Relaxed structures: Pca21 HfO2(110) on Fd-3m Ge(110)

2 cells of HfO2(110) on 3 of Ge(110), with [1-10] along [1-1-2]; the film is strained by −2.7% and −4.3% in the plane and +2.9% along its normal. The learned potential PET-MAD placed the film on the substrate, for up to three pairs of terminations. DFT then relaxed up to 6 Å on each side of the interface, with the rest of the substrate held and the rest of the film rigid, and the same atoms of each slab alone.

The interface (66 Ge, 6 H, 40 Hf and 80 O atoms), relaxed in r2SCAN+rVV10:
192
Lattice="4.0008 5.658 0 -8.0016 5.658 0 0 0 56" pbc="T T F"
H 0.011 1.942 7.345
H -6 5.136 7.341
H -1.999 5.136 7.341
H 2.002 5.136 7.341
H -3.99 7.6 7.345
H 0.011 7.6 7.345
Ge -3.997 2.852 8.586
Ge 0.004 2.852 8.586
Ge -1.997 4.229 8.586
Ge 2.004 4.229 8.586
Ge -3.997 8.509 8.586
Ge -1.997 9.887 8.586
Ge 0.004 1.418 10.557
Ge -5.998 5.659 10.558
Ge -1.997 5.659 10.558
Ge 2.004 5.659 10.558
Ge -3.997 7.076 10.557
Ge 0.004 7.076 10.557
Ge -3.999 2.829 12.56
Ge 0.002 2.829 12.56
Ge -5.999 4.246 12.56
Ge -1.998 4.246 12.56
Ge 2.003 4.246 12.56
Ge -3.999 8.487 12.56
Ge 0 1.415 14.561
Ge -6.001 5.658 14.561
Ge -2 5.658 14.561
Ge 2 5.658 14.561
Ge -4.001 7.072 14.561
Ge 0 7.072 14.561
Ge -4.001 2.829 16.561
Ge 0 2.829 16.561
Ge -6.001 4.244 16.561
Ge -2 4.244 16.561
Ge 2 4.244 16.561
Ge -4.001 8.487 16.561
Ge 0 1.415 18.561
Ge -6.001 5.658 18.561
Ge -2 5.658 18.561
Ge 2 5.658 18.561
Ge -4.001 7.072 18.561
Ge 0 7.072 18.561
Ge -4.001 2.829 20.562
Ge 0 2.829 20.562
Ge -6.001 4.244 20.562
Ge -2 4.244 20.562
Ge 2 4.244 20.562
Ge -4.001 8.487 20.562
Ge 0 1.415 22.562
Ge -6.001 5.658 22.562
Ge -2 5.658 22.562
Ge 2 5.658 22.562
Ge -4.001 7.072 22.562
Ge 0 7.072 22.562
Ge 0.034 2.86 24.541
Ge -2.015 4.221 24.526
Ge -0.02 8.479 24.548
Ge 2.023 4.28 24.566
Ge -4.034 8.447 24.619
Ge -2.021 9.869 24.566
Ge -2.02 5.582 26.534
Ge 2.084 5.763 26.506
Ge -0.029 7.004 26.473
Ge 0.057 1.545 26.582
Ge -6.083 5.61 26.61
Ge -4.024 7.001 26.658
Ge -2.06 9.468 28.342
Ge -1.969 4.026 28.403
Ge 0.174 2.885 28.634
Ge 1.909 4.69 28.644
Ge 0.007 8.172 28.607
Ge -4.423 8.562 28.666
O -1.963 5.176 29.814
O -5.066 7.816 30.236
Hf 1.097 2.054 31.13
O -4.89 4.291 31.107
O -0.939 1.395 31.15
Hf 3.11 5.081 31.247
O -6.906 5.703 31.182
Hf -0.779 7.883 31.283
O -2.866 2.941 31.428
Hf -2.986 4.932 31.441
O 1.347 4.046 31.631
O -2.578 6.972 31.659
O 0.244 6.526 32.332
O -3.765 9.451 32.412
Hf -5.964 4.927 32.823
Hf -1.87 2.058 32.897
O -1.706 4.369 33.1
O -5.74 7.136 33.057
Hf 0.309 4.744 33.215
Hf -3.752 7.627 33.183
O 0.068 2.567 33.308
O -3.967 5.431 33.345
O 2.571 5.687 33.313
O -1.34 8.618 33.316
O -6.767 5.003 34.738
O -2.756 2.128 34.753
O 1.263 4.199 34.904
O -2.731 7.076 34.865
O -4.606 8.621 34.939
Hf 1.365 2.138 34.965
Hf -2.637 5.021 34.994
O -0.592 5.807 34.951
Hf 3.229 5.003 35.174
Hf -0.765 7.853 35.155
O -0.283 1.269 35.701
O -4.263 4.098 35.727
O -1.407 3.795 36.127
O -5.393 6.616 36.131
Hf 0.206 4.927 36.71
Hf -3.795 7.756 36.71
Hf -1.84 1.997 36.855
Hf -5.841 4.826 36.855
O 1.143 3.072 37.042
O 2.163 5.52 36.991
O -2.858 5.901 37.042
O -1.838 8.349 36.991
O 0.189 7.037 37.065
O -3.812 9.866 37.065
O -0.662 1.592 38.547
O -4.663 4.421 38.547
O -2.576 3.068 38.62
O -0.604 4.836 38.57
O -6.577 5.897 38.62
O -4.604 7.665 38.57
Hf 3.416 5.186 38.757
Hf -0.585 8.014 38.757
Hf 1.337 2.281 38.899
Hf -2.664 5.11 38.899
O 1.869 4.172 39.486
O -2.132 7.001 39.486
O 0.679 6.737 39.85
O -3.322 9.566 39.85
Hf -1.713 2.213 40.433
Hf -5.714 5.042 40.433
Hf 0.242 4.941 40.578
Hf -3.759 7.77 40.578
O 0.244 2.806 40.714
O -3.757 5.635 40.714
O -1.73 4.323 40.788
O 3.225 6.016 40.765
O -5.731 7.152 40.788
O -0.776 8.845 40.765
O -2.523 2.122 42.293
O 1.419 4.536 42.27
O -6.524 4.951 42.293
O -0.494 6.011 42.343
O -2.582 7.365 42.27
O -4.495 8.84 42.343
Hf 1.496 2.471 42.479
Hf -2.504 5.3 42.479
Hf 3.419 5.225 42.622
Hf -0.582 8.054 42.622
O -0.05 1.458 43.208
O -4.051 4.287 43.208
O -1.339 4.107 43.675
O -5.34 6.936 43.675
Hf 0.345 5.156 44.217
Hf -3.656 7.985 44.217
Hf -1.575 2.243 44.34
Hf -5.576 5.072 44.34
O 2.315 5.717 44.345
O -1.686 8.546 44.345
O 0.448 7.314 44.453
O -3.552 10.143 44.453
O 0.942 3.25 44.611
O -3.059 6.079 44.611
O -2.445 3.295 46.09
Hf 3.518 5.196 46.097
O -0.586 5.659 46.062
O -6.446 6.124 46.09
Hf -0.483 8.025 46.097
O -4.587 8.488 46.062
O -0.705 1.597 46.281
O -4.706 4.426 46.281
Hf 1.366 2.52 46.602
Hf -2.635 5.349 46.602
O 1.672 4.648 46.696
O -2.329 7.477 46.696
O 0.225 7.484 47.836
O -3.776 10.313 47.836
Hf -1.681 2.467 47.938
Hf -5.682 5.296 47.938
Hf 0.402 5.375 48.016
Hf -3.599 8.204 48.016
O 0.246 3.166 48.152
O -3.755 5.995 48.152
O -1.624 4.635 48.267
O -5.624 7.463 48.267
O 2.058 6.34 48.828
O -1.943 9.169 48.828

The strained slab of Pca21 HfO2(110) alone (40 Hf and 80 O atoms), relaxed in r2SCAN+rVV10:
120
Lattice="4.0008 5.658 0 -8.0016 5.658 0 0 0 32" pbc="T T F"
O -1.56 6.031 6.849
O -5.559 8.859 6.851
O -1.205 1.584 7.394
O -5.206 4.414 7.394
O -3.193 3.147 7.529
O -7.194 5.976 7.529
Hf 0.843 2.365 7.728
Hf 2.796 5.092 7.651
Hf -3.159 5.194 7.727
Hf -1.205 7.921 7.65
O 0.752 4.55 7.843
O -3.249 7.379 7.843
O -0.114 6.968 8.988
O -4.115 9.797 8.989
Hf -2.197 2.3 9.064
Hf -6.198 5.129 9.064
O -2.016 4.559 9.386
O -6.016 7.388 9.386
O -0.203 2.801 9.577
Hf -0.004 5.039 9.574
O -4.204 5.63 9.577
O 2.185 5.93 9.613
Hf -4.005 7.868 9.574
O -1.816 8.759 9.613
O -3.027 2.474 11.06
O -7.028 5.303 11.06
O 0.984 4.385 11.213
O -3.017 7.214 11.213
Hf 1.081 2.323 11.335
Hf -2.92 5.152 11.335
O -0.888 5.991 11.324
O -4.889 8.82 11.324
Hf 2.978 5.207 11.446
Hf -1.023 8.037 11.446
O -0.603 1.49 11.988
O -4.604 4.319 11.988
O -1.682 4 12.5
O -5.683 6.83 12.5
Hf -0.061 5.118 13.042
Hf -4.062 7.947 13.042
Hf -2.107 2.188 13.187
Hf -6.108 5.017 13.187
O 1.895 5.711 13.323
O -2.105 8.54 13.323
O 0.876 3.263 13.374
O -3.125 6.092 13.374
O -0.079 7.228 13.397
O -4.079 10.057 13.397
O -0.93 1.783 14.879
O -4.931 4.612 14.879
O -0.871 5.027 14.902
O -4.872 7.856 14.902
O -2.843 3.258 14.952
O -6.844 6.087 14.952
Hf 3.148 5.376 15.089
Hf -0.853 8.205 15.089
Hf 1.07 2.472 15.231
Hf -2.931 5.301 15.231
O 1.602 4.362 15.818
O -2.399 7.191 15.818
O 0.411 6.928 16.182
O -3.59 9.757 16.182
Hf -1.981 2.404 16.765
Hf -5.981 5.233 16.765
Hf -0.026 5.132 16.91
Hf -4.026 7.961 16.91
O -0.024 2.996 17.046
O -4.025 5.825 17.046
O -1.998 4.513 17.12
O 2.957 6.207 17.097
O -5.999 7.343 17.12
O -1.044 9.036 17.097
O -2.79 2.312 18.625
O 1.152 4.727 18.602
O -6.791 5.141 18.625
O -2.849 7.556 18.602
O -0.762 6.202 18.675
O -4.763 9.031 18.675
Hf 1.229 2.662 18.811
Hf -2.772 5.491 18.811
Hf 3.151 5.416 18.954
Hf -0.85 8.245 18.954
O -0.318 1.648 19.541
O -4.318 4.477 19.541
O -1.607 4.298 20.007
O -5.608 7.127 20.007
Hf 0.077 5.347 20.549
Hf -3.924 8.176 20.549
Hf -1.842 2.434 20.672
Hf -5.843 5.263 20.672
O 2.047 5.907 20.677
O -1.953 8.736 20.677
O 0.181 7.505 20.785
O -3.82 10.334 20.785
O 0.674 3.441 20.944
O -3.327 6.27 20.944
O -2.712 3.486 22.422
Hf 3.25 5.386 22.43
O -0.853 5.85 22.394
O -6.713 6.315 22.422
Hf -0.751 8.215 22.43
O -4.854 8.679 22.394
O -0.972 1.788 22.613
O -4.973 4.617 22.613
Hf 1.098 2.711 22.935
Hf -2.903 5.54 22.935
O 1.404 4.839 23.028
O -2.596 7.668 23.028
O -0.043 7.674 24.168
O -4.044 10.503 24.168
Hf -1.948 2.658 24.27
Hf -5.949 5.487 24.27
Hf 0.135 5.566 24.349
Hf -3.866 8.395 24.349
O -0.022 3.357 24.484
O -4.022 6.186 24.484
O -1.891 4.825 24.599
O -5.892 7.654 24.599
O 1.791 6.531 25.16
O -2.21 9.36 25.16

The interface (66 Ge, 6 H, 40 Hf and 80 O atoms), relaxed in r2SCAN+rVV10:
192
Lattice="4.0008 5.658 0 -8.0016 5.658 0 0 0 56" pbc="T T F"
H 0.011 1.942 7.147
H -6 5.136 7.143
H -1.999 5.136 7.143
H 2.002 5.136 7.143
H -3.99 7.6 7.147
H 0.011 7.6 7.147
Ge -3.997 2.852 8.389
Ge 0.004 2.852 8.389
Ge -1.997 4.229 8.389
Ge 2.004 4.229 8.389
Ge -3.997 8.509 8.389
Ge -1.997 9.887 8.389
Ge 0.004 1.418 10.36
Ge -5.998 5.659 10.36
Ge -1.997 5.659 10.36
Ge 2.004 5.659 10.36
Ge -3.997 7.076 10.36
Ge 0.004 7.076 10.36
Ge -3.999 2.829 12.362
Ge 0.002 2.829 12.362
Ge -5.999 4.246 12.362
Ge -1.998 4.246 12.362
Ge 2.003 4.246 12.362
Ge -3.999 8.487 12.362
Ge 0 1.415 14.363
Ge -6.001 5.658 14.363
Ge -2 5.658 14.363
Ge 2 5.658 14.363
Ge -4.001 7.072 14.363
Ge 0 7.072 14.363
Ge -4.001 2.829 16.363
Ge 0 2.829 16.363
Ge -6.001 4.244 16.363
Ge -2 4.244 16.363
Ge 2 4.244 16.363
Ge -4.001 8.487 16.363
Ge 0 1.415 18.364
Ge -6.001 5.658 18.364
Ge -2 5.658 18.364
Ge 2 5.658 18.364
Ge -4.001 7.072 18.364
Ge 0 7.072 18.364
Ge -4.001 2.829 20.364
Ge 0 2.829 20.364
Ge -6.001 4.244 20.364
Ge -2 4.244 20.364
Ge 2 4.244 20.364
Ge -4.001 8.487 20.364
Ge 0 1.415 22.365
Ge -6.001 5.658 22.365
Ge -2 5.658 22.365
Ge 2 5.658 22.365
Ge -4.001 7.072 22.365
Ge 0 7.072 22.365
Ge 0.013 2.832 24.322
Ge -3.973 8.515 24.331
Ge -1.992 4.224 24.375
Ge 2.015 4.247 24.384
Ge -5.987 4.285 24.391
Ge -0.007 8.479 24.38
Ge -0.029 1.401 26.272
Ge 0.028 6.917 26.338
Ge -2.06 5.653 26.362
Ge -5.914 5.757 26.362
Ge -3.941 7.201 26.359
Ge 2.067 5.551 26.47
Ge -4.178 3.1 27.875
Ge 0.131 2.899 28.178
Ge -2.101 4.212 28.429
Ge 2.167 4.183 28.515
Ge -6.06 4.524 28.507
Ge -3.818 8.381 28.475
O 0.273 1.671 29.476
O -2.77 5.156 29.935
Hf -2.494 7.201 30.739
O -0.424 8.102 30.791
O 1.52 6.546 30.94
Hf -4.611 4.489 31.026
Hf -0.523 1.513 31.226
Hf 1.623 4.59 31.194
O -0.238 3.702 31.319
O 3.574 5.151 31.336
O -2.537 9.138 31.305
O -4.306 6.68 31.421
O -1.601 6.275 32.358
Hf 0.419 7.396 32.54
O 2.246 3.393 32.715
O -3.283 3.944 32.664
O 0.745 1.138 32.864
O -1.551 2.216 32.912
O -5.414 5.051 32.874
Hf -3.373 10.1 32.935
Hf -1.244 4.339 32.996
O 0.63 5.403 33.244
Hf -5.252 7.152 33.199
O -3.517 8.203 33.626
O -0.795 8.032 34.09
O 3.222 5.256 34.207
Hf -0.422 1.531 34.694
Hf -4.338 4.285 34.653
O -0.394 3.636 34.841
Hf 1.612 4.296 34.807
O -2.296 5.076 34.885
Hf -2.387 7.124 34.889
O -4.41 6.344 34.995
O -6.328 7.897 35.025
O -2.367 10.141 35.049
O -2.391 1.699 35.117
O -0.149 0.707 36.544
O -4.15 3.536 36.544
O 0.813 5.228 36.521
O -3.188 8.057 36.521
O -1.159 6.745 36.594
O -5.16 9.574 36.594
Hf -1.16 4.613 36.73
Hf -5.16 7.442 36.73
Hf 0.796 7.343 36.873
Hf -3.205 10.172 36.873
O -1.6 2.817 37.459
O -5.601 5.646 37.459
O 1.216 2.55 37.824
O -2.785 5.378 37.824
Hf 1.749 4.445 38.407
Hf -2.252 7.274 38.407
Hf -0.332 1.539 38.552
Hf -4.333 4.368 38.552
O -0.313 4.709 38.739
O 1.655 6.487 38.688
O -4.314 7.538 38.739
O -2.346 9.316 38.688
O -0.258 7.96 38.762
O -4.258 10.789 38.762
O -1.106 2.514 40.244
O -5.107 5.343 40.244
O 1.932 3.651 40.267
O -3.078 4.031 40.317
O -2.068 6.48 40.267
O -7.079 6.86 40.317
Hf 0.922 7.556 40.453
Hf -3.079 10.386 40.453
Hf -1.123 4.629 40.596
Hf -5.124 7.458 40.596
O 0.482 5.761 41.182
O -3.519 8.589 41.182
O 3.298 5.493 41.546
O -0.703 8.322 41.546
Hf -0.171 1.731 42.13
Hf -4.171 4.559 42.13
Hf 1.75 4.483 42.275
Hf -2.251 7.312 42.275
O -0.264 3.773 42.411
O -4.265 6.602 42.411
O -2.232 1.995 42.462
O -6.233 4.824 42.462
O -2.177 5.246 42.485
O -6.178 8.075 42.485
O 0.007 0.931 43.993
O -3.994 3.76 43.993
O 0.97 5.461 43.971
O -0.994 6.965 44.034
O -3.031 8.29 43.971
O -4.995 9.794 44.034
Hf -1.014 4.831 44.155
Hf -5.015 7.66 44.155
Hf 0.971 7.606 44.307
Hf -3.03 10.435 44.307
O -1.443 3.068 44.974
O -5.443 5.897 44.974
O 1.325 2.769 45.233
O -2.676 5.598 45.233
Hf 1.908 4.65 45.828
Hf -2.093 7.479 45.828
Hf -0.141 1.809 46.177
Hf -4.142 4.638 46.177
O -0.182 5.039 46.165
O 1.857 6.713 46.167
O -4.183 7.868 46.165
O -0.109 8.174 46.228
O -2.144 9.542 46.167
O -4.11 11.003 46.228
O 1.933 3.831 47.618
O -2.068 6.66 47.618
Hf -2.868 2.093 47.783
O -0.965 2.803 47.814
Hf -6.868 4.922 47.783
O -4.966 5.632 47.814
O -2.999 4.12 47.891
Hf -1.019 5.014 47.923
O -7 6.949 47.891
Hf -5.019 7.843 47.923
O 0.353 6.231 48.795
O -3.648 9.06 48.795

The strained slab of Pca21 HfO2(110) alone (40 Hf and 80 O atoms), relaxed in r2SCAN+rVV10:
120
Lattice="4.0008 5.658 0 -8.0016 5.658 0 0 0 32" pbc="T T F"
O 0.788 2.461 6.723
O -3.213 5.29 6.723
Hf 1.5 4.147 7.585
O 1.671 6.318 7.629
Hf -2.501 6.976 7.585
O -2.329 9.147 7.629
Hf -0.379 1.211 7.728
Hf -4.38 4.04 7.728
O -0.413 7.665 7.704
O -4.414 10.494 7.704
O -0.4 4.626 7.904
O -4.4 7.455 7.904
O -1.184 2.244 9.278
O 1.72 3.355 9.35
O -3.153 3.702 9.336
O -5.184 5.073 9.278
O -2.281 6.184 9.35
O -7.154 6.531 9.336
Hf 0.8 7.217 9.337
Hf -3.2 10.046 9.337
Hf -1.196 4.343 9.675
Hf -5.197 7.172 9.675
O 0.361 5.533 10.303
O -3.64 8.362 10.303
O 3.162 5.219 10.515
O -0.839 8.048 10.515
Hf -0.286 1.418 11.196
Hf -4.287 4.247 11.196
Hf 1.661 4.212 11.348
Hf -2.34 7.041 11.348
O -2.328 1.74 11.509
O -0.343 3.478 11.475
O -6.329 4.569 11.509
O -2.275 4.959 11.537
O -4.344 6.307 11.475
O -6.276 7.788 11.537
O -0.078 0.65 13.042
O -4.079 3.479 13.042
O 0.884 5.171 13.019
O -3.117 8 13.019
O -1.088 6.688 13.092
O -5.089 9.517 13.092
Hf -1.088 4.556 13.228
Hf -5.089 7.385 13.228
Hf 0.867 7.286 13.371
Hf -3.134 10.115 13.371
O -1.529 2.76 13.957
O -5.529 5.589 13.957
O 1.287 2.493 14.322
O -2.714 5.322 14.322
Hf 1.82 4.388 14.905
Hf -2.181 7.217 14.905
Hf -0.261 1.482 15.05
Hf -4.261 4.311 15.05
O -0.242 4.653 15.237
O 1.726 6.43 15.186
O -4.243 7.482 15.237
O -2.275 9.259 15.186
O -0.186 7.904 15.26
O -4.187 10.733 15.26
O -1.035 2.457 16.742
O -5.036 5.286 16.742
O 2.004 3.594 16.765
O -3.007 3.974 16.814
O -1.997 6.423 16.765
O -7.008 6.803 16.814
Hf 0.993 7.5 16.951
Hf -3.007 10.329 16.951
Hf -1.052 4.572 17.094
Hf -5.053 7.401 17.094
O 0.553 5.704 17.68
O -3.448 8.533 17.68
O 3.369 5.436 18.044
O -0.632 8.265 18.044
Hf -0.099 1.674 18.628
Hf -4.1 4.503 18.628
Hf 1.821 4.426 18.773
Hf -2.18 7.255 18.773
O -0.193 3.716 18.909
O -4.194 6.545 18.909
O -2.161 1.938 18.959
O -6.162 4.768 18.959
O -2.106 5.189 18.983
O -6.106 8.018 18.983
O 0.079 0.874 20.491
O -3.922 3.703 20.491
O 1.041 5.404 20.469
O -0.923 6.908 20.532
O -2.96 8.233 20.469
O -4.924 9.737 20.532
Hf -0.943 4.774 20.653
Hf -4.943 7.603 20.653
Hf 1.042 7.549 20.805
Hf -2.959 10.378 20.805
O -1.371 3.011 21.472
O -5.372 5.84 21.472
O 1.396 2.713 21.731
O -2.605 5.542 21.731
Hf 1.979 4.593 22.326
Hf -2.022 7.423 22.326
Hf -0.07 1.753 22.675
Hf -4.071 4.582 22.675
O -0.111 4.982 22.663
O 1.928 6.656 22.665
O -4.112 7.811 22.663
O -0.038 8.117 22.726
O -2.073 9.485 22.665
O -4.039 10.946 22.726
O 2.005 3.775 24.116
O -1.996 6.604 24.116
Hf -2.796 2.036 24.281
O -0.894 2.747 24.311
Hf -6.797 4.865 24.281
O -4.894 5.575 24.311
O -2.928 4.063 24.389
Hf -0.947 4.957 24.421
O -6.929 6.892 24.389
Hf -4.948 7.786 24.421
O 0.425 6.174 25.293
O -3.576 9.003 25.293
